Relaxed structures: Pnma Cr3C(011) on P4/nmm BiOF(001)

2 cells of Cr3C(011) on 6 of BiOF(001), with [100] along [110]; the film is strained by +1.7% and −0.3% in the plane and −0.4% along its normal. The learned potential PET-MAD placed the film on the substrate, for up to three pairs of terminations. DFT then relaxed up to 6 Å on each side of the interface, with the rest of the substrate held and the rest of the film rigid, and the same atoms of each slab alone.

The interface (36 Bi, 32 C, 96 Cr, 36 F and 36 O atoms), relaxed in r2SCAN+rVV10:
236
Lattice="3.7289 3.7289 0 -11.1867 11.1867 0 0 0 46.08" pbc="T T F"
F -1.728 3.902 6.975
F 2.001 3.902 6.975
F -5.457 7.631 6.975
F -1.728 7.631 6.975
F -9.186 11.36 6.975
F -5.457 11.36 6.975
Bi -0.102 1.746 7.799
Bi -3.831 5.475 7.799
Bi -0.102 5.475 7.799
Bi -7.56 9.204 7.799
Bi -3.831 9.204 7.799
Bi -7.56 12.933 7.799
O 1.844 1.847 9.107
O -0.016 3.707 9.106
O -1.885 5.576 9.107
O 1.844 5.576 9.107
O -3.744 7.436 9.106
O -0.016 7.436 9.106
O -5.613 9.305 9.107
O -1.885 9.305 9.107
O -7.473 11.164 9.106
O -3.744 11.164 9.106
O -5.614 13.034 9.107
O -7.473 14.893 9.106
Bi -1.91 3.669 10.395
Bi 1.819 3.669 10.395
Bi -5.639 7.398 10.395
Bi -1.91 7.398 10.395
Bi -9.367 11.127 10.395
Bi -5.639 11.127 10.395
F 0.049 1.938 11.268
F -3.68 5.666 11.268
F 0.049 5.666 11.268
F -7.409 9.395 11.268
F -3.68 9.395 11.268
F -7.409 13.124 11.268
F -1.864 3.729 13.149
F 1.864 3.729 13.149
F -5.593 7.458 13.149
F -1.864 7.458 13.149
F -9.322 11.187 13.149
F -5.593 11.187 13.149
Bi 0 1.864 13.998
Bi -3.729 5.593 13.998
Bi 0 5.593 13.998
Bi -7.458 9.322 13.998
Bi -3.729 9.322 13.998
Bi -7.458 13.051 13.998
O 0 0 15.296
O -1.864 1.864 15.296
O 1.864 1.864 15.296
O -3.729 3.729 15.296
O 0 3.729 15.296
O -5.593 5.593 15.296
O -1.864 5.593 15.296
O -7.458 7.458 15.296
O -3.729 7.458 15.296
O -9.322 9.322 15.296
O -5.593 9.322 15.296
O -7.458 11.187 15.296
Bi -1.864 3.729 16.593
Bi 1.864 3.729 16.593
Bi -5.593 7.458 16.593
Bi -1.864 7.458 16.593
Bi -9.322 11.187 16.593
Bi -5.593 11.187 16.593
F 0 1.864 17.443
F -3.729 5.593 17.443
F 0 5.593 17.443
F -7.458 9.322 17.443
F -3.729 9.322 17.443
F -7.458 13.051 17.443
F -9.573 11.474 19.22
F -5.282 7.167 19.314
F -5.505 10.968 19.25
F 1.598 3.715 19.368
F -1.625 3.929 19.477
F -1.748 7.19 19.465
Bi 0.096 1.875 20.147
Bi -7.409 12.884 20.129
Bi -7.459 9.169 20.186
Bi -3.842 9.308 20.226
Bi -3.692 5.627 20.274
Bi -0.008 5.586 20.293
O -7.542 11.078 21.283
O -5.619 12.967 21.305
O -5.624 9.152 21.427
O -3.731 11.077 21.446
O -7.469 14.849 21.394
O -1.838 9.25 21.519
O -9.303 13.013 21.492
O -1.791 1.873 21.643
O 0.086 3.746 21.643
O -3.697 7.385 21.631
O -3.613 3.751 21.734
O -1.743 5.597 21.743
Bi -9.256 10.975 22.543
Bi 1.994 3.681 22.747
Bi -5.735 7.439 22.677
Bi -1.733 3.657 22.898
Bi -1.811 7.487 22.879
F -0.02 1.877 23.894
F 0.576 5.376 24.318
F -3.525 6.22 24.367
F -3.805 8.743 24.378
Bi -6.515 10.192 24.434
F -8.836 12.758 24.425
F -6.453 13.452 24.862
Cr 0.886 1.877 25.74
Cr -4.408 7.42 25.765
Cr 0.092 6.533 25.897
Cr -4.249 9.97 25.974
Cr -7.921 12.097 26.013
Cr -5.283 12.197 25.959
Cr 1.15 4.345 26.062
Cr -2.307 6.321 26.05
C -2.382 4.333 26.317
C -5.966 6.279 26.375
C -0.625 0.713 26.477
Cr -6.665 8.236 26.586
Cr -1.158 2.687 26.664
Cr -4.359 4.986 26.667
C -8.051 10.262 26.668
Cr -10.02 10.627 26.694
Cr -2.895 8.325 27.345
Cr 2.622 2.777 27.424
Cr -0.75 4.929 27.386
Cr -6.24 10.576 27.366
C 0.638 3.187 27.601
C -1.17 6.949 27.635
C -4.896 8.831 27.553
C -6.759 12.57 27.66
Cr 0.472 1.221 28.106
Cr -2.914 3.45 28.143
Cr -5.105 6.829 28.121
Cr -8.457 9.045 28.17
Cr -8.435 11.606 28.44
Cr 1.602 4.883 28.487
Cr -2.839 6.065 28.516
Cr -4 10.482 28.5
Cr -0.617 3.351 29.206
Cr -1.299 8.265 29.197
Cr -6.185 8.938 29.171
Cr -6.91 13.839 29.226
Cr -0.576 5.955 29.648
Cr -3.892 8.235 29.646
Cr -6.162 11.546 29.645
Cr 1.681 2.615 29.666
C -9.728 11.783 30.027
C -2.289 2.464 30.054
C -4.146 6.209 30.065
C -7.872 8.062 30.063
Cr -0.522 1.087 30.335
Cr -2.772 4.446 30.335
Cr -6.118 6.682 30.328
Cr -8.363 10.043 30.349
Cr 0.925 4.49 31.087
Cr -2.435 6.729 31.088
Cr -4.669 10.083 31.087
Cr -8.029 12.322 31.088
C 2.679 3.098 31.366
C -1.054 4.98 31.354
C -2.914 8.692 31.366
C -6.648 10.573 31.354
Cr -1.278 2.975 31.748
Cr -6.871 8.569 31.748
Cr -4.645 5.232 31.771
Cr -10.238 10.826 31.771
Cr 0.967 2.224 32.183
Cr -0.135 6.656 32.177
Cr -4.627 7.817 32.183
Cr -5.729 12.25 32.177
Cr 2.49 4.413 32.907
Cr -2.344 5.115 32.903
Cr -3.103 10.006 32.907
Cr -7.937 10.708 32.903
Cr -0.098 4.364 33.335
Cr -2.328 7.702 33.314
Cr -5.691 9.957 33.335
Cr -7.921 13.295 33.314
C -0.321 2.359 33.732
C -4.058 4.242 33.72
C -5.914 7.952 33.732
C -9.651 9.835 33.72
Cr -2.303 2.846 33.995
Cr -4.533 6.206 33.995
Cr -7.896 8.439 33.995
Cr -10.126 11.8 33.995
Cr 1.391 2.919 34.714
Cr -0.877 6.254 34.707
Cr -4.202 8.512 34.714
Cr -6.471 11.848 34.707
C 0.885 4.883 35.056
C -2.843 6.754 35.056
C -4.708 10.476 35.056
C -8.436 12.348 35.056
Cr -3.104 4.729 35.444
Cr -8.697 10.323 35.444
Cr -0.822 1.414 35.453
Cr -6.415 7.007 35.453
Cr -0.791 4.007 35.893
Cr -1.968 8.428 35.891
Cr -6.385 9.6 35.893
Cr -7.561 14.022 35.891
Cr 0.71 6.223 36.6
Cr -4.18 6.923 36.602
Cr -4.884 11.817 36.6
Cr -9.774 12.516 36.602
Cr 1.496 3.903 36.946
Cr -1.861 6.134 36.938
Cr -4.097 9.496 36.946
Cr -7.454 11.728 36.938
C -0.227 0.363 37.492
C -2.053 4.132 37.487
C -5.821 5.956 37.492
C -7.646 9.725 37.487
Cr -4.088 4.626 37.748
Cr -9.681 10.22 37.748
Cr -0.724 2.398 37.754
Cr -6.317 7.992 37.754
Cr -0.24 4.661 38.465
Cr -2.62 7.867 38.461
Cr -5.833 10.254 38.465
Cr -8.213 13.46 38.461
C 0.989 2.902 38.634
C -0.861 6.641 38.625
C -4.604 8.495 38.634
C -6.455 12.234 38.625
Cr 0.936 0.953 39.029
Cr -2.64 2.967 39.027
Cr -4.657 6.546 39.029
Cr -8.233 8.56 39.027
Cr 2.112 4.509 39.14
Cr -2.473 5.52 39.137
Cr -3.481 10.102 39.14
Cr -8.066 11.114 39.137

The strained slab of Pnma Cr3C(011) alone (32 C and 96 Cr atoms), relaxed in r2SCAN+rVV10:
128
Lattice="3.7289 3.7289 0 -11.1867 11.1867 0 0 0 26.88" pbc="T T F"
Cr 1.076 1.842 6.884
Cr 0.224 6.583 6.88
Cr -4.517 7.435 6.884
Cr -5.37 12.176 6.88
Cr 1.283 4.356 6.958
Cr -2.291 6.376 6.959
Cr -4.31 9.949 6.958
Cr -7.884 11.969 6.96
C -0.48 0.669 7.258
C -2.332 4.409 7.252
C -6.073 6.262 7.258
C -7.925 10.002 7.252
Cr -1.098 2.67 7.51
Cr -4.333 5.028 7.509
Cr -6.691 8.263 7.51
Cr -9.926 10.622 7.509
Cr 2.729 2.76 8.242
Cr -0.694 4.93 8.238
Cr -2.864 8.354 8.243
Cr -6.287 10.524 8.238
C 0.69 3.214 8.522
C -1.147 6.969 8.521
C -4.903 8.807 8.523
C -6.741 12.563 8.521
Cr 0.471 1.22 9.042
Cr -2.882 3.46 9.038
Cr -5.123 6.813 9.042
Cr -8.475 9.054 9.038
Cr 1.607 4.887 9.39
Cr -2.822 6.052 9.387
Cr -3.987 10.48 9.39
Cr -8.415 11.646 9.387
Cr -0.593 3.343 10.09
Cr -1.276 8.25 10.091
Cr -6.187 8.936 10.09
Cr -6.87 13.843 10.091
Cr 1.707 2.628 10.548
Cr -0.563 5.953 10.541
Cr -3.886 8.222 10.548
Cr -6.157 11.546 10.541
C -2.27 2.466 10.949
C -7.864 8.06 10.949
C -4.128 6.196 10.95
C -9.721 11.79 10.95
Cr -0.515 1.09 11.24
Cr -2.762 4.446 11.239
Cr -6.108 6.683 11.241
Cr -8.356 10.039 11.24
Cr 0.932 4.49 11.987
Cr -2.428 6.729 11.989
Cr -4.661 10.084 11.987
Cr -8.021 12.322 11.989
C 2.687 3.098 12.266
C -1.047 4.98 12.255
C -2.906 8.692 12.266
C -6.64 10.574 12.255
Cr -1.27 2.975 12.649
Cr -6.863 8.569 12.649
Cr -4.637 5.232 12.671
Cr -10.23 10.826 12.671
Cr 0.975 2.224 13.083
Cr -0.128 6.656 13.078
Cr -4.619 7.817 13.083
Cr -5.721 12.25 13.078
Cr 2.498 4.413 13.807
Cr -2.336 5.115 13.803
Cr -3.095 10.006 13.807
Cr -7.929 10.709 13.803
Cr -0.09 4.364 14.236
Cr -2.32 7.702 14.215
Cr -5.683 9.957 14.236
Cr -7.913 13.295 14.215
C -0.313 2.359 14.632
C -4.05 4.242 14.62
C -5.906 7.952 14.632
C -9.643 9.835 14.62
Cr -2.295 2.846 14.895
Cr -4.525 6.207 14.896
Cr -7.888 8.439 14.895
Cr -10.118 11.8 14.896
Cr 1.399 2.919 15.614
Cr -0.87 6.254 15.608
Cr -4.195 8.513 15.614
Cr -6.463 11.848 15.608
C 0.893 4.883 15.956
C -2.835 6.755 15.956
C -4.7 10.476 15.956
C -8.428 12.348 15.956
Cr -3.096 4.73 16.344
Cr -8.69 10.323 16.344
Cr -0.814 1.414 16.353
Cr -6.407 7.007 16.353
Cr -0.784 4.007 16.793
Cr -1.96 8.428 16.791
Cr -6.377 9.6 16.793
Cr -7.553 14.022 16.791
Cr 0.717 6.223 17.5
Cr -4.173 6.923 17.502
Cr -4.876 11.817 17.5
Cr -9.766 12.516 17.502
Cr 1.504 3.903 17.846
Cr -1.853 6.135 17.839
Cr -4.09 9.497 17.846
Cr -7.446 11.728 17.839
C -0.22 0.363 18.392
C -2.045 4.132 18.388
C -5.813 5.956 18.392
C -7.639 9.725 18.388
Cr -4.08 4.626 18.649
Cr -9.673 10.22 18.649
Cr -0.716 2.399 18.654
Cr -6.309 7.992 18.654
Cr -0.232 4.661 19.365
Cr -2.612 7.867 19.361
Cr -5.825 10.255 19.365
Cr -8.206 13.461 19.361
C 0.997 2.902 19.534
C -0.854 6.641 19.525
C -4.596 8.495 19.534
C -6.447 12.235 19.525
Cr 0.944 0.953 19.93
Cr -2.632 2.967 19.928
Cr -4.649 6.546 19.93
Cr -8.226 8.56 19.928
Cr 2.12 4.509 20.04
Cr -2.465 5.52 20.038
Cr -3.473 10.102 20.04
Cr -8.058 11.114 20.038

The interface (36 Bi, 32 C, 96 Cr, 36 F and 36 O atoms), relaxed in r2SCAN+rVV10:
236
Lattice="3.7289 3.7289 0 -11.1867 11.1867 0 0 0 46.08" pbc="T T F"
F -1.728 3.902 6.949
F 2.001 3.902 6.949
F -5.457 7.631 6.949
F -1.728 7.631 6.949
F -9.186 11.36 6.949
F -5.457 11.36 6.949
Bi -0.102 1.746 7.773
Bi -3.831 5.475 7.773
Bi -0.102 5.475 7.773
Bi -7.56 9.204 7.773
Bi -3.831 9.204 7.773
Bi -7.56 12.933 7.773
O 1.844 1.847 9.082
O -0.016 3.707 9.08
O -1.885 5.576 9.082
O 1.844 5.576 9.082
O -3.744 7.436 9.08
O -0.016 7.436 9.08
O -5.613 9.305 9.082
O -1.885 9.305 9.082
O -7.473 11.164 9.08
O -3.744 11.164 9.08
O -5.614 13.034 9.082
O -7.473 14.893 9.08
Bi -1.91 3.669 10.369
Bi 1.819 3.669 10.369
Bi -5.639 7.398 10.369
Bi -1.91 7.398 10.369
Bi -9.367 11.127 10.369
Bi -5.639 11.127 10.369
F 0.049 1.938 11.242
F -3.68 5.666 11.242
F 0.049 5.666 11.242
F -7.409 9.395 11.242
F -3.68 9.395 11.242
F -7.409 13.124 11.242
F -1.864 3.729 13.123
F 1.864 3.729 13.123
F -5.593 7.458 13.123
F -1.864 7.458 13.123
F -9.322 11.187 13.123
F -5.593 11.187 13.123
Bi 0 1.864 13.972
Bi -3.729 5.593 13.972
Bi 0 5.593 13.972
Bi -7.458 9.322 13.972
Bi -3.729 9.322 13.972
Bi -7.458 13.051 13.972
O 0 0 15.27
O -1.864 1.864 15.27
O 1.864 1.864 15.27
O -3.729 3.729 15.27
O 0 3.729 15.27
O -5.593 5.593 15.27
O -1.864 5.593 15.27
O -7.458 7.458 15.27
O -3.729 7.458 15.27
O -9.322 9.322 15.27
O -5.593 9.322 15.27
O -7.458 11.187 15.27
Bi -1.864 3.729 16.567
Bi 1.864 3.729 16.567
Bi -5.593 7.458 16.567
Bi -1.864 7.458 16.567
Bi -9.322 11.187 16.567
Bi -5.593 11.187 16.567
F 0 1.864 17.417
F -3.729 5.593 17.417
F 0 5.593 17.417
F -7.458 9.322 17.417
F -3.729 9.322 17.417
F -7.458 13.051 17.417
F 1.965 3.733 19.204
F -1.841 3.815 19.226
F -9.26 11.216 19.261
F -2.006 7.484 19.362
F -5.517 11.08 19.37
F -5.569 7.523 19.452
Bi 0.069 1.901 20.036
Bi 0.003 5.66 20.09
Bi -7.406 13.047 20.105
Bi -3.722 5.654 20.245
Bi -7.418 9.29 20.259
Bi -3.75 9.298 20.336
O 0.041 0.055 21.333
O -1.783 1.917 21.303
O 0.086 3.774 21.325
O 1.939 1.94 21.366
O -3.692 3.747 21.414
O -1.823 5.586 21.396
O -9.343 9.344 21.448
O -7.459 11.205 21.478
O -5.609 9.316 21.646
O -3.75 11.188 21.638
O -3.739 7.444 21.655
O -1.872 9.293 21.668
Bi -1.766 3.71 22.648
Bi -9.378 11.289 22.642
Bi 1.868 3.844 22.65
Bi -5.605 7.413 22.832
Bi -1.68 7.334 22.915
Bi -5.697 11.289 22.899
F 0.096 5.615 23.317
F 0.256 2.115 23.527
F -3.41 5.262 23.549
F -7.996 9.535 23.643
F -7.206 13.049 23.811
F -4.019 9.583 24.183
Cr -8.479 10.277 25.428
Cr 0.345 2.655 25.475
Cr -3.399 4.942 25.518
Cr -5.054 8.33 25.498
C -1.524 3.029 25.774
C -3.501 6.912 25.818
C -9.024 12.131 25.767
C -6.95 8.655 25.853
Cr -7.078 12.586 25.924
Cr 1.814 4.81 26.098
Cr -1.545 7.136 26.116
Cr -3.672 10.453 26.077
Cr -0.765 4.766 26.454
Cr -5.192 6.025 26.523
Cr -6.316 10.424 26.507
Cr -10.723 11.454 26.49
Cr 1.976 2.502 27.017
Cr -2.935 3.314 27.077
Cr -8.499 8.933 27.121
Cr -3.754 8.169 27.325
Cr -0.587 2.484 27.602
Cr -2.898 5.862 27.619
Cr -6.269 8.137 27.713
Cr -8.443 11.477 27.663
C 2.822 4.195 27.965
C -0.858 6.115 27.964
C -6.446 11.744 28.004
C -2.766 9.859 28.051
Cr 0.859 4.711 28.25
Cr -1.363 8.08 28.29
Cr -4.712 10.364 28.304
Cr -6.964 13.676 28.258
Cr 0.813 1.055 29.029
Cr -1.411 4.406 29.025
Cr -4.778 6.627 29.1
Cr -6.998 10.026 29.102
C -3.378 4.895 29.34
C 0.318 3.028 29.352
C -5.228 8.637 29.354
C -8.989 10.497 29.354
Cr 2.34 3.235 29.695
Cr 0.136 6.603 29.694
Cr -5.472 12.216 29.721
Cr -3.229 8.857 29.766
Cr -8.077 12.205 30.144
Cr -1.368 2.118 30.151
Cr -2.476 6.593 30.158
Cr -6.953 7.724 30.167
Cr 0.148 4.354 30.878
Cr -4.686 5.056 30.874
Cr -5.446 9.947 30.878
Cr -10.28 10.65 30.874
Cr 0.923 2.05 31.285
Cr -2.44 4.305 31.307
Cr -4.67 7.643 31.285
Cr -8.034 9.899 31.307
C 1.066 6.029 31.703
C -2.671 7.912 31.691
C -4.528 11.622 31.703
C -8.265 13.505 31.691
Cr 2.447 4.283 31.966
Cr -0.916 6.516 31.966
Cr -3.146 9.877 31.966
Cr -6.51 12.11 31.966
Cr -0.959 2.851 32.737
Cr -3.192 6.206 32.735
Cr -6.552 8.444 32.737
Cr -8.785 11.799 32.735
C 0.422 1.102 33.004
C -1.437 4.814 33.015
C -5.171 6.696 33.004
C -7.031 10.407 33.015
Cr 0.561 5.084 33.42
Cr -1.666 8.42 33.397
Cr -5.032 10.677 33.42
Cr -7.259 14.013 33.397
Cr 1.341 2.779 33.826
Cr -3.15 3.94 33.832
Cr -4.252 8.372 33.826
Cr -8.743 9.533 33.832
Cr -0.892 1.254 34.534
Cr -1.606 6.142 34.541
Cr -6.485 6.847 34.534
Cr -7.199 11.736 34.541
Cr -0.878 3.859 34.979
Cr -4.211 6.127 34.992
Cr -6.472 9.452 34.979
Cr -9.804 11.721 34.992
C 1.147 4.111 35.337
C -0.731 7.83 35.348
C -4.446 9.704 35.337
C -6.325 13.423 35.348
Cr 0.641 6.084 35.673
Cr -2.7 8.337 35.669
Cr -4.952 11.677 35.673
Cr -8.293 13.931 35.669
Cr 0.57 2.427 36.404
Cr -2.772 4.679 36.41
Cr -5.024 8.021 36.404
Cr -8.365 10.272 36.41
C -1.386 2.942 36.732
C -3.283 6.636 36.733
C -6.979 8.535 36.732
C -8.876 12.229 36.733
Cr 2.059 4.636 37.087
Cr -1.254 6.924 37.096
Cr -3.534 10.229 37.087
Cr -6.847 12.517 37.096
Cr -0.493 4.609 37.609
Cr -4.951 5.753 37.628
Cr -6.086 10.203 37.609
Cr -10.545 11.347 37.628
Cr 2.164 2.396 38.224
Cr -2.737 3.086 38.226
Cr -3.429 7.989 38.224
Cr -8.33 8.679 38.226
Cr -0.42 2.27 38.598
Cr -2.613 5.635 38.593
Cr -6.013 7.863 38.598
Cr -8.206 11.228 38.593
C -0.692 6.075 38.948
C -6.285 11.669 38.948
C 2.893 4.081 38.955
C -2.7 9.674 38.955
Cr 0.974 4.555 39.181
Cr -1.194 7.989 39.18
Cr -4.619 10.149 39.181
Cr -6.787 13.582 39.18

The strained slab of Pnma Cr3C(011) alone (32 C and 96 Cr atoms), relaxed in r2SCAN+rVV10:
128
Lattice="3.7289 3.7289 0 -11.1867 11.1867 0 0 0 26.88" pbc="T T F"
Cr 0.397 2.675 6.613
Cr -3.003 4.867 6.612
Cr -5.196 8.267 6.612
Cr -8.597 10.462 6.613
C -1.499 3.167 6.839
C -3.49 6.764 6.832
C -7.09 8.759 6.839
C -9.084 12.359 6.832
Cr 1.823 4.963 7.21
Cr -1.555 7.17 7.204
Cr -3.769 10.555 7.209
Cr -7.148 12.765 7.205
Cr 0.409 0.425 7.577
Cr -0.749 4.86 7.58
Cr -5.185 6.016 7.577
Cr -6.342 10.451 7.58
Cr 1.904 2.621 8.203
Cr -2.946 3.369 8.214
Cr -3.69 8.213 8.203
Cr -8.539 8.96 8.211
Cr -0.623 2.594 8.698
Cr -2.918 5.898 8.694
Cr -6.217 8.187 8.698
Cr -8.511 11.49 8.692
C 2.813 4.29 9.085
C -0.888 6.185 9.086
C -2.781 9.883 9.085
C -6.481 11.778 9.085
Cr 0.859 4.798 9.386
Cr -1.398 8.139 9.388
Cr -4.734 10.391 9.386
Cr -6.991 13.732 9.387
Cr 0.795 1.109 10.139
Cr -1.433 4.472 10.144
Cr -4.798 6.702 10.139
Cr -7.027 10.066 10.143
C -3.41 4.958 10.436
C -9.003 10.552 10.436
C 0.306 3.091 10.45
C -5.288 8.684 10.45
Cr 2.324 3.311 10.809
Cr 0.099 6.668 10.807
Cr -3.27 8.904 10.81
Cr -5.495 12.262 10.807
Cr -1.385 2.182 11.248
Cr -2.506 6.654 11.244
Cr -6.979 7.775 11.248
Cr -8.099 12.247 11.244
Cr 0.121 4.415 11.966
Cr -4.713 5.117 11.963
Cr -5.472 10.008 11.966
Cr -10.306 10.71 11.963
Cr 0.897 2.11 12.374
Cr -2.467 4.366 12.395
Cr -4.697 7.704 12.374
Cr -8.06 9.959 12.395
C 1.039 6.089 12.792
C -2.698 7.972 12.78
C -4.554 11.683 12.792
C -8.291 13.566 12.78
Cr 2.421 4.344 13.055
Cr -0.943 6.577 13.054
Cr -3.173 9.937 13.055
Cr -6.536 12.17 13.054
Cr -0.985 2.911 13.826
Cr -3.219 6.266 13.824
Cr -6.579 8.505 13.826
Cr -8.812 11.859 13.824
C 0.396 1.163 14.092
C -1.464 4.874 14.103
C -5.198 6.756 14.092
C -7.057 10.468 14.103
Cr 0.534 5.144 14.508
Cr -1.692 8.48 14.486
Cr -5.059 10.737 14.508
Cr -7.285 14.073 14.486
Cr 1.315 2.839 14.915
Cr -3.176 4 14.92
Cr -4.279 8.432 14.915
Cr -8.77 9.593 14.92
Cr -0.918 1.314 15.623
Cr -1.632 6.203 15.629
Cr -6.511 6.908 15.623
Cr -7.226 11.796 15.629
Cr -0.905 3.919 16.068
Cr -4.237 6.188 16.081
Cr -6.498 9.513 16.068
Cr -9.831 11.781 16.081
C 1.12 4.171 16.425
C -0.758 7.89 16.436
C -4.473 9.765 16.425
C -6.351 13.484 16.436
Cr 0.615 6.144 16.762
Cr -2.727 8.398 16.757
Cr -4.979 11.737 16.762
Cr -8.32 13.991 16.757
Cr 0.543 2.488 17.493
Cr -2.798 4.739 17.499
Cr -5.05 8.081 17.493
Cr -8.391 10.332 17.499
C -1.412 3.002 17.82
C -3.309 6.697 17.822
C -7.006 8.596 17.82
C -8.903 12.29 17.822
Cr 2.033 4.696 18.176
Cr -1.28 6.984 18.185
Cr -3.561 10.29 18.176
Cr -6.874 12.578 18.185
Cr -0.519 4.67 18.698
Cr -4.978 5.814 18.717
Cr -6.112 10.263 18.698
Cr -10.571 11.407 18.717
Cr 2.138 2.456 19.313
Cr -2.764 3.146 19.315
Cr -3.456 8.05 19.313
Cr -8.357 8.74 19.315
Cr -0.447 2.33 19.687
Cr -2.64 5.695 19.682
Cr -6.04 7.924 19.687
Cr -8.233 11.289 19.682
C 2.866 4.141 20.044
C -0.719 6.136 20.037
C -2.727 9.735 20.044
C -6.312 11.729 20.037
Cr 0.948 4.616 20.27
Cr -1.221 8.049 20.269
Cr -4.646 10.209 20.27
Cr -6.814 13.642 20.269
